Relaxed structures from a DFT study of interstitial O at the prismatic ⟨a⟩ edge dislocation in Ru (P63/mmc)

They can include metastable forms and reference structures, such as a clean host or a free molecule. Learned potentials proposed many of the starting structures, and made any amorphous part.

The defect in the dipole's cell (ORu648), relaxed in PBEsol with the first 426 atoms held:
649
Lattice="36.5623 0 0 1.2785 27.9945 0 0 0 8.4954" pbc="T T T"
Ru 33.139 1.44 0.001
Ru 16.396 1.511 0.001
Ru 13.59 1.647 0.001
Ru 35.95 1.571 0.001
Ru 2.203 1.706 0.001
Ru 5.069 1.844 0.001
Ru 10.767 1.772 0.001
Ru 7.897 1.909 0.001
Ru 17.89 3.741 0.001
Ru 31.65 3.666 0.001
Ru 34.426 3.784 0.001
Ru 0.657 3.914 0.001
Ru 15.121 3.865 0.001
Ru 12.313 3.998 0.001
Ru 3.474 4.056 0.001
Ru 9.509 4.143 0.001
Ru 6.395 4.243 0.001
Ru 22.066 5.915 0.001
Ru 24.777 5.869 0.001
Ru 27.488 5.876 0.001
Ru 30.207 5.932 0.001
Ru 19.352 6 0.001
Ru 32.933 6.026 0.001
Ru 16.627 6.112 0.001
Ru 35.669 6.143 0.001
Ru 13.882 6.231 0.001
Ru 1.887 6.271 0.001
Ru 4.671 6.44 0
Ru 8.126 6.424 0.002
Ru 11.076 6.373 0.001
Ru 23.445 8.224 0.001
Ru 26.122 8.202 0.002
Ru 28.802 8.229 0.001
Ru 20.774 8.295 0.001
Ru 31.477 8.304 0.001
Ru 18.115 8.397 0.001
Ru 34.137 8.417 0.001
Ru 15.479 8.521 0.001
Ru 36.764 8.554 0.001
Ru 2.775 8.739 0.001
Ru 12.884 8.674 0.001
Ru 5.314 8.927 0
Ru 10.343 8.872 0.001
Ru 7.816 8.973 0
Ru 24.787 10.545 0.002
Ru 27.44 10.544 0.001
Ru 22.142 10.601 0.001
Ru 30.089 10.6 0.002
Ru 19.509 10.702 0.001
Ru 32.725 10.705 0.001
Ru 16.89 10.828 0.001
Ru 35.343 10.842 0.001
Ru 1.378 11.002 0.001
Ru 14.286 10.968 0.001
Ru 11.699 11.111 0
Ru 3.963 11.15 0
Ru 9.12 11.232 0
Ru 6.54 11.268 0
Ru 20.863 13.015 0.002
Ru 31.356 13.002 0.001
Ru 18.256 13.143 0.001
Ru 33.964 13.14 0.001
Ru 15.657 13.281 0.001
Ru 36.562 13.297 0.001
Ru 2.6 13.446 0.001
Ru 13.059 13.422 0.001
Ru 10.453 13.534 0
Ru 5.211 13.555 0
Ru 7.834 13.588 0
Ru 17.01 15.596 0.001
Ru 35.2 15.591 0.001
Ru 1.245 15.732 0.001
Ru 14.404 15.726 0.001
Ru 3.868 15.844 0.001
Ru 11.784 15.834 0.001
Ru 6.508 15.903 0
Ru 9.151 15.898 0
Ru 15.769 18.034 0.001
Ru 36.43 18.025 0.001
Ru 2.503 18.141 0.001
Ru 13.133 18.141 0.001
Ru 5.159 18.216 0.001
Ru 7.822 18.243 0
Ru 10.483 18.217 0.001
Ru 1.092 20.422 0.001
Ru 14.523 20.439 0.001
Ru 3.776 20.514 0.001
Ru 11.845 20.524 0.001
Ru 6.469 20.566 0.001
Ru 9.158 20.57 0.001
Ru 2.343 22.786 0.001
Ru 13.249 22.813 0.001
Ru 5.077 22.868 0.001
Ru 7.804 22.904 0.001
Ru 10.526 22.884 0.001
Ru 37.432 25.022 0.001
Ru 3.651 25.136 0.001
Ru 14.694 25.067 0.001
Ru 6.417 25.216 0.001
Ru 9.171 25.229 0.001
Ru 11.925 25.176 0.001
Ru 35.924 27.229 0.001
Ru 16.175 27.292 0.001
Ru 2.173 27.36 0.001
Ru 13.38 27.418 0.001
Ru 4.981 27.483 0.001
Ru 10.567 27.534 0.001
Ru 7.786 27.562 0.001
Ru 14.957 0.839 2.125
Ru 34.579 0.771 2.125
Ru 0.827 0.902 2.125
Ru 3.659 1.037 2.125
Ru 12.157 0.965 2.125
Ru 6.496 1.134 2.125
Ru 9.307 1.102 2.125
Ru 16.472 3.05 2.125
Ru 33.07 2.978 2.125
Ru 35.86 3.106 2.125
Ru 2.108 3.243 2.125
Ru 13.678 3.187 2.125
Ru 10.872 3.315 2.124
Ru 4.968 3.399 2.125
Ru 7.934 3.515 2.124
Ru 23.413 5.112 2.125
Ru 28.861 5.13 2.125
Ru 20.689 5.183 2.125
Ru 31.595 5.213 2.125
Ru 17.957 5.288 2.125
Ru 34.339 5.323 2.125
Ru 0.541 5.446 2.125
Ru 15.217 5.404 2.125
Ru 12.43 5.527 2.125
Ru 3.346 5.568 2.125
Ru 6.318 5.638 2.125
Ru 9.603 5.611 2.124
Ru 24.779 7.427 2.125
Ru 27.469 7.432 2.125
Ru 22.092 7.472 2.125
Ru 30.161 7.484 2.125
Ru 19.414 7.556 2.125
Ru 32.845 7.577 2.125
Ru 16.748 7.666 2.125
Ru 35.508 7.695 2.125
Ru 1.57 7.84 2.125
Ru 14.112 7.795 2.125
Ru 4.108 8.04 2.125
Ru 6.596 8.019 2.122
Ru 11.534 7.96 2.124
Ru 9.025 8.075 2.125
Ru 23.453 9.779 2.125
Ru 26.115 9.755 2.125
Ru 28.778 9.782 2.125
Ru 20.803 9.855 2.125
Ru 31.433 9.858 2.125
Ru 18.169 9.961 2.125
Ru 34.069 9.974 2.125
Ru 15.552 10.085 2.125
Ru 36.681 10.11 2.125
Ru 12.957 10.219 2.124
Ru 2.706 10.267 2.124
Ru 5.28 10.43 2.124
Ru 10.38 10.374 2.124
Ru 7.823 10.495 2.124
Ru 22.152 12.162 2.125
Ru 30.068 12.155 2.125
Ru 19.533 12.269 2.125
Ru 32.691 12.267 2.125
Ru 16.926 12.399 2.125
Ru 35.298 12.409 2.125
Ru 14.328 12.541 2.125
Ru 1.331 12.571 2.125
Ru 3.927 12.704 2.124
Ru 11.735 12.678 2.124
Ru 6.529 12.803 2.124
Ru 9.135 12.777 2.124
Ru 18.28 14.714 2.125
Ru 33.936 14.703 2.125
Ru 15.679 14.852 2.125
Ru 36.534 14.86 2.125
Ru 2.579 14.997 2.124
Ru 13.073 14.981 2.124
Ru 5.198 15.096 2.124
Ru 7.83 15.126 2.124
Ru 10.457 15.081 2.124
Ru 1.212 17.295 2.125
Ru 14.427 17.294 2.125
Ru 3.847 17.399 2.124
Ru 11.796 17.395 2.124
Ru 6.497 17.454 2.124
Ru 9.149 17.451 2.124
Ru 15.822 19.598 2.125
Ru 2.46 19.695 2.125
Ru 13.163 19.7 2.124
Ru 5.136 19.769 2.124
Ru 7.815 19.795 2.124
Ru 10.493 19.772 2.124
Ru 1.005 21.973 2.125
Ru 14.585 21.995 2.125
Ru 3.73 22.066 2.125
Ru 6.45 22.121 2.124
Ru 9.16 22.127 2.124
Ru 11.872 22.081 2.124
Ru 2.289 24.333 2.125
Ru 5.052 24.422 2.124
Ru 10.537 24.442 2.125
Ru 13.284 24.367 2.125
Ru 7.796 24.463 2.124
Ru 14.748 26.611 2.125
Ru 37.363 26.559 2.125
Ru 3.606 26.682 2.125
Ru 11.949 26.733 2.125
Ru 6.4 26.777 2.125
Ru 9.174 26.795 2.124
Ru 33.139 1.44 4.249
Ru 16.396 1.511 4.249
Ru 13.59 1.647 4.249
Ru 35.95 1.571 4.249
Ru 2.203 1.706 4.249
Ru 5.069 1.844 4.248
Ru 10.767 1.772 4.249
Ru 7.897 1.909 4.248
Ru 17.89 3.741 4.249
Ru 31.65 3.666 4.249
Ru 34.426 3.784 4.249
Ru 0.657 3.914 4.249
Ru 15.121 3.864 4.249
Ru 12.313 3.998 4.249
Ru 3.474 4.056 4.248
Ru 9.509 4.143 4.249
Ru 6.395 4.243 4.249
Ru 22.066 5.915 4.249
Ru 24.777 5.869 4.249
Ru 27.488 5.876 4.249
Ru 30.207 5.932 4.249
Ru 19.352 6 4.249
Ru 32.933 6.026 4.249
Ru 16.627 6.112 4.249
Ru 35.669 6.143 4.249
Ru 13.882 6.231 4.248
Ru 1.887 6.271 4.248
Ru 4.671 6.439 4.248
Ru 8.126 6.424 4.25
Ru 11.076 6.373 4.249
Ru 23.445 8.224 4.249
Ru 26.122 8.202 4.249
Ru 28.802 8.229 4.249
Ru 20.774 8.295 4.249
Ru 31.477 8.304 4.249
Ru 18.115 8.397 4.249
Ru 34.137 8.417 4.249
Ru 15.479 8.521 4.249
Ru 36.764 8.554 4.249
Ru 2.775 8.739 4.248
Ru 12.884 8.674 4.248
Ru 5.314 8.927 4.248
Ru 10.343 8.872 4.249
Ru 7.816 8.973 4.247
Ru 24.787 10.545 4.249
Ru 27.44 10.544 4.249
Ru 22.142 10.601 4.249
Ru 30.089 10.6 4.249
Ru 19.509 10.702 4.249
Ru 32.725 10.705 4.249
Ru 16.89 10.828 4.249
Ru 35.343 10.842 4.249
Ru 1.378 11.002 4.248
Ru 14.286 10.968 4.249
Ru 11.699 11.111 4.248
Ru 3.963 11.15 4.248
Ru 9.12 11.232 4.248
Ru 6.54 11.268 4.248
Ru 20.863 13.015 4.249
Ru 31.356 13.002 4.249
Ru 18.256 13.143 4.249
Ru 33.964 13.14 4.249
Ru 15.657 13.281 4.249
Ru 36.562 13.297 4.249
Ru 2.6 13.446 4.248
Ru 13.059 13.422 4.248
Ru 10.453 13.534 4.248
Ru 5.211 13.555 4.248
Ru 7.834 13.588 4.248
Ru 17.01 15.596 4.249
Ru 35.2 15.591 4.249
Ru 1.245 15.732 4.248
Ru 14.404 15.726 4.248
Ru 3.868 15.844 4.248
Ru 11.784 15.834 4.248
Ru 6.508 15.903 4.248
Ru 9.151 15.898 4.248
Ru 15.769 18.034 4.249
Ru 36.43 18.025 4.249
Ru 2.503 18.141 4.248
Ru 13.133 18.141 4.248
Ru 5.159 18.216 4.248
Ru 7.822 18.243 4.248
Ru 10.483 18.217 4.248
Ru 1.092 20.422 4.249
Ru 14.523 20.439 4.248
Ru 3.776 20.514 4.248
Ru 11.845 20.524 4.248
Ru 6.469 20.566 4.248
Ru 9.158 20.57 4.248
Ru 2.343 22.786 4.249
Ru 13.249 22.813 4.248
Ru 5.077 22.868 4.248
Ru 7.804 22.904 4.248
Ru 10.526 22.884 4.248
Ru 37.432 25.022 4.249
Ru 3.651 25.136 4.249
Ru 14.694 25.067 4.249
Ru 6.417 25.216 4.248
Ru 9.171 25.229 4.248
Ru 11.925 25.176 4.248
Ru 35.924 27.229 4.249
Ru 16.175 27.292 4.249
Ru 2.173 27.36 4.249
Ru 13.38 27.418 4.249
Ru 4.981 27.483 4.249
Ru 10.567 27.534 4.248
Ru 7.786 27.562 4.248
Ru 14.957 0.839 6.372
Ru 34.579 0.771 6.373
Ru 0.827 0.902 6.372
Ru 3.659 1.037 6.372
Ru 12.157 0.965 6.373
Ru 6.496 1.134 6.372
Ru 9.307 1.102 6.372
Ru 16.472 3.05 6.373
Ru 33.07 2.978 6.373
Ru 35.86 3.106 6.372
Ru 2.108 3.243 6.372
Ru 13.678 3.187 6.373
Ru 10.872 3.315 6.372
Ru 4.968 3.399 6.372
Ru 7.934 3.515 6.372
Ru 23.413 5.112 6.373
Ru 28.861 5.13 6.373
Ru 20.689 5.183 6.373
Ru 31.595 5.213 6.373
Ru 17.957 5.288 6.373
Ru 34.339 5.323 6.372
Ru 0.541 5.446 6.372
Ru 15.217 5.404 6.373
Ru 12.43 5.527 6.373
Ru 3.346 5.568 6.373
Ru 6.318 5.638 6.373
Ru 9.602 5.611 6.372
Ru 24.779 7.427 6.373
Ru 27.469 7.432 6.373
Ru 22.092 7.472 6.373
Ru 30.161 7.484 6.373
Ru 19.414 7.556 6.373
Ru 32.845 7.577 6.372
Ru 16.748 7.666 6.373
Ru 35.508 7.695 6.373
Ru 1.57 7.84 6.373
Ru 14.112 7.795 6.372
Ru 4.108 8.04 6.372
Ru 6.596 8.019 6.37
Ru 11.534 7.96 6.372
Ru 9.025 8.075 6.372
Ru 23.453 9.779 6.373
Ru 26.115 9.755 6.373
Ru 28.778 9.782 6.373
Ru 20.803 9.855 6.373
Ru 31.433 9.858 6.373
Ru 18.169 9.961 6.373
Ru 34.069 9.974 6.373
Ru 15.552 10.085 6.372
Ru 36.681 10.11 6.372
Ru 12.957 10.219 6.372
Ru 2.706 10.267 6.372
Ru 5.28 10.43 6.371
Ru 10.38 10.374 6.372
Ru 7.823 10.495 6.371
Ru 22.152 12.162 6.373
Ru 30.068 12.155 6.373
Ru 19.533 12.269 6.373
Ru 32.691 12.267 6.373
Ru 16.926 12.399 6.372
Ru 35.298 12.409 6.372
Ru 14.328 12.541 6.372
Ru 1.331 12.571 6.372
Ru 3.927 12.704 6.372
Ru 11.735 12.678 6.372
Ru 6.529 12.803 6.371
Ru 9.135 12.777 6.371
Ru 18.28 14.714 6.372
Ru 33.936 14.703 6.373
Ru 15.679 14.852 6.372
Ru 36.534 14.86 6.372
Ru 2.579 14.997 6.372
Ru 13.073 14.981 6.372
Ru 5.198 15.096 6.371
Ru 7.83 15.126 6.372
Ru 10.457 15.081 6.371
Ru 1.212 17.295 6.372
Ru 14.427 17.294 6.372
Ru 3.847 17.399 6.372
Ru 11.796 17.395 6.372
Ru 6.497 17.454 6.372
Ru 9.149 17.451 6.372
Ru 15.822 19.598 6.372
Ru 2.46 19.695 6.372
Ru 13.163 19.7 6.372
Ru 5.136 19.769 6.372
Ru 7.815 19.795 6.372
Ru 10.493 19.772 6.372
Ru 1.005 21.973 6.372
Ru 14.585 21.995 6.372
Ru 3.73 22.066 6.372
Ru 6.45 22.121 6.372
Ru 9.16 22.127 6.372
Ru 11.872 22.081 6.372
Ru 2.289 24.333 6.372
Ru 5.052 24.422 6.372
Ru 10.537 24.442 6.372
Ru 13.284 24.367 6.372
Ru 7.796 24.463 6.372
Ru 14.748 26.611 6.372
Ru 37.363 26.559 6.372
Ru 3.606 26.682 6.372
Ru 11.949 26.733 6.372
Ru 6.4 26.777 6.372
Ru 9.174 26.795 6.372
Ru 30.345 1.326 -0.001
Ru 19.188 1.386 0
Ru 23.404 3.545 -0.001
Ru 20.661 3.623 0.001
Ru 28.883 3.573 0
Ru 23.478 12.914 0.004
Ru 26.107 12.871 0.004
Ru 28.738 12.905 0.003
Ru 24.796 15.214 0.007
Ru 27.407 15.202 0.006
Ru 22.197 15.315 0.006
Ru 30.01 15.295 0.004
Ru 32.602 15.434 0.002
Ru 19.607 15.452 0.003
Ru 26.1 17.489 0.013
Ru 23.543 17.613 0.011
Ru 28.654 17.583 0.008
Ru 31.231 17.731 0.004
Ru 20.966 17.763 0.006
Ru 18.378 17.907 0.003
Ru 33.817 17.887 0.001
Ru 24.893 19.898 0.044
Ru 27.309 19.881 0.032
Ru 22.382 20.053 0.006
Ru 19.806 20.195 0.005
Ru 17.18 20.328 0.002
Ru 34.997 20.302 0
Ru 27.99 22.147 0.01
Ru 24.16 22.235 0.031
Ru 21.437 22.467 0.01
Ru 18.685 22.59 0.002
Ru 15.971 22.709 0.001
Ru 36.176 22.677 0
Ru 22.992 24.675 0.004
Ru 20.238 24.814 0
Ru 17.45 24.949 0.002
Ru 34.668 24.901 0
Ru 18.972 27.16 0.001
Ru 23.382 0.431 2.117
Ru 26.152 0.409 2.116
Ru 28.973 0.522 2.118
Ru 20.556 0.574 2.12
Ru 31.772 0.645 2.122
Ru 17.763 0.706 2.123
Ru 22.021 2.808 2.124
Ru 24.769 2.754 2.122
Ru 27.518 2.772 2.123
Ru 19.248 2.927 2.124
Ru 30.289 2.867 2.124
Ru 26.134 5.088 2.124
Ru 24.786 12.099 2.127
Ru 27.43 12.096 2.127
Ru 26.101 14.412 2.131
Ru 28.726 14.447 2.129
Ru 23.481 14.459 2.13
Ru 20.875 14.57 2.128
Ru 31.335 14.556 2.128
Ru 27.392 16.735 2.136
Ru 24.806 16.758 2.138
Ru 22.229 16.881 2.128
Ru 29.969 16.858 2.126
Ru 19.641 17.02 2.128
Ru 32.558 16.996 2.127
Ru 17.042 17.164 2.126
Ru 35.157 17.156 2.125
Ru 26.102 19.021 2.148
Ru 23.575 19.123 2.135
Ru 28.617 19.087 2.132
Ru 21.037 19.317 2.127
Ru 31.154 19.28 2.122
Ru 33.736 19.445 2.125
Ru 18.446 19.47 2.127
Ru 36.364 19.579 2.124
Ru 29.447 21.539 2.135
Ru 22.734 21.595 2.136
Ru 32.123 21.731 2.12
Ru 20.013 21.761 2.125
Ru 17.288 21.88 2.127
Ru 34.865 21.851 2.126
Ru 27.689 23.745 2.113
Ru 24.369 23.822 2.137
Ru 21.589 23.998 2.128
Ru 30.518 23.958 2.122
Ru 18.796 24.134 2.124
Ru 33.321 24.092 2.121
Ru 36.088 24.216 2.125
Ru 16.04 24.255 2.126
Ru 26.052 26 2.12
Ru 23.164 26.207 2.122
Ru 28.903 26.151 2.115
Ru 31.766 26.303 2.121
Ru 20.336 26.352 2.124
Ru 34.566 26.435 2.123
Ru 17.536 26.487 2.125
Ru 25.849 21.576 2.358
Ru 21.999 1.242 4.245
Ru 24.769 1.181 4.242
Ru 27.539 1.208 4.244
Ru 30.343 1.325 4.245
Ru 19.189 1.386 4.247
Ru 23.403 3.546 4.247
Ru 26.14 3.526 4.247
Ru 20.658 3.624 4.248
Ru 28.885 3.574 4.247
Ru 32.602 15.432 4.25
Ru 33.816 17.886 4.249
Ru 19.808 20.198 4.249
Ru 32.372 20.165 4.248
Ru 17.18 20.327 4.25
Ru 34.997 20.301 4.248
Ru 27.843 22.319 4.199
Ru 24.208 22.352 4.236
Ru 30.692 22.432 4.241
Ru 21.438 22.462 4.25
Ru 18.694 22.59 4.249
Ru 33.443 22.555 4.246
Ru 15.969 22.709 4.249
Ru 36.178 22.677 4.248
Ru 26.047 24.361 4.247
Ru 29.065 24.63 4.232
Ru 23.012 24.685 4.242
Ru 20.235 24.814 4.248
Ru 31.876 24.77 4.244
Ru 17.453 24.948 4.248
Ru 34.665 24.901 4.246
Ru 24.641 26.849 4.239
Ru 27.449 26.829 4.238
Ru 21.771 27.031 4.247
Ru 30.313 26.977 4.241
Ru 33.128 27.107 4.246
Ru 18.973 27.161 4.248
Ru 23.478 12.914 4.252
Ru 26.107 12.872 4.252
Ru 28.739 12.905 4.252
Ru 24.797 15.216 4.257
Ru 27.406 15.202 4.256
Ru 22.198 15.317 4.253
Ru 30.008 15.3 4.253
Ru 19.607 15.45 4.25
Ru 26.101 17.498 4.265
Ru 23.546 17.616 4.26
Ru 28.649 17.588 4.256
Ru 31.229 17.739 4.251
Ru 20.968 17.768 4.254
Ru 18.378 17.905 4.251
Ru 24.893 19.921 4.26
Ru 27.305 19.95 4.26
Ru 22.381 20.023 4.253
Ru 29.82 19.968 4.25
Ru 26.017 21.738 6.096
Ru 29.447 21.536 6.34
Ru 24.299 23.823 6.342
Ru 27.795 23.765 6.326
Ru 26.049 26.034 6.331
Ru 23.38 0.431 6.368
Ru 26.155 0.411 6.367
Ru 28.976 0.525 6.37
Ru 20.555 0.577 6.373
Ru 31.772 0.646 6.371
Ru 17.763 0.706 6.372
Ru 22.02 2.809 6.37
Ru 24.769 2.753 6.369
Ru 27.519 2.774 6.369
Ru 19.248 2.927 6.371
Ru 30.289 2.866 6.37
Ru 26.133 5.087 6.372
Ru 24.786 12.1 6.375
Ru 27.43 12.097 6.375
Ru 26.101 14.412 6.378
Ru 23.481 14.461 6.377
Ru 28.724 14.45 6.376
Ru 20.875 14.571 6.375
Ru 31.335 14.557 6.373
Ru 27.387 16.746 6.381
Ru 24.807 16.763 6.383
Ru 22.229 16.885 6.382
Ru 29.967 16.86 6.379
Ru 19.641 17.019 6.375
Ru 32.558 16.997 6.373
Ru 17.042 17.164 6.373
Ru 35.156 17.155 6.373
Ru 23.577 19.126 6.391
Ru 26.095 19.064 6.386
Ru 28.609 19.091 6.382
Ru 21.036 19.317 6.378
Ru 31.154 19.278 6.375
Ru 33.736 19.445 6.372
Ru 18.446 19.471 6.374
Ru 36.364 19.578 6.372
Ru 22.701 21.577 6.358
Ru 32.124 21.734 6.368
Ru 20.017 21.765 6.375
Ru 17.287 21.88 6.372
Ru 34.864 21.851 6.37
Ru 21.587 23.999 6.372
Ru 30.517 23.96 6.365
Ru 18.792 24.133 6.374
Ru 33.328 24.091 6.371
Ru 36.087 24.216 6.371
Ru 16.04 24.255 6.372
Ru 23.168 26.201 6.369
Ru 28.911 26.156 6.363
Ru 31.767 26.304 6.367
Ru 20.331 26.351 6.372
Ru 34.566 26.435 6.371
Ru 17.537 26.488 6.372
O 26.08 22.56 7.963
Ru 26.038 24.522 8.441
Ru 24.768 1.182 8.491
Ru 27.546 1.216 8.491
Ru 21.991 1.252 8.493
Ru 26.14 3.525 8.494
Ru 29.815 20.008 8.491
Ru 32.374 20.163 8.494
Ru 30.7 22.437 8.494
Ru 33.457 22.553 8.494
Ru 29.096 24.627 8.494
Ru 31.873 24.77 8.49
Ru 24.662 26.831 8.49
Ru 27.429 26.81 8.486
Ru 21.781 27.024 8.493
Ru 30.304 26.971 8.491
Ru 33.129 27.105 8.494
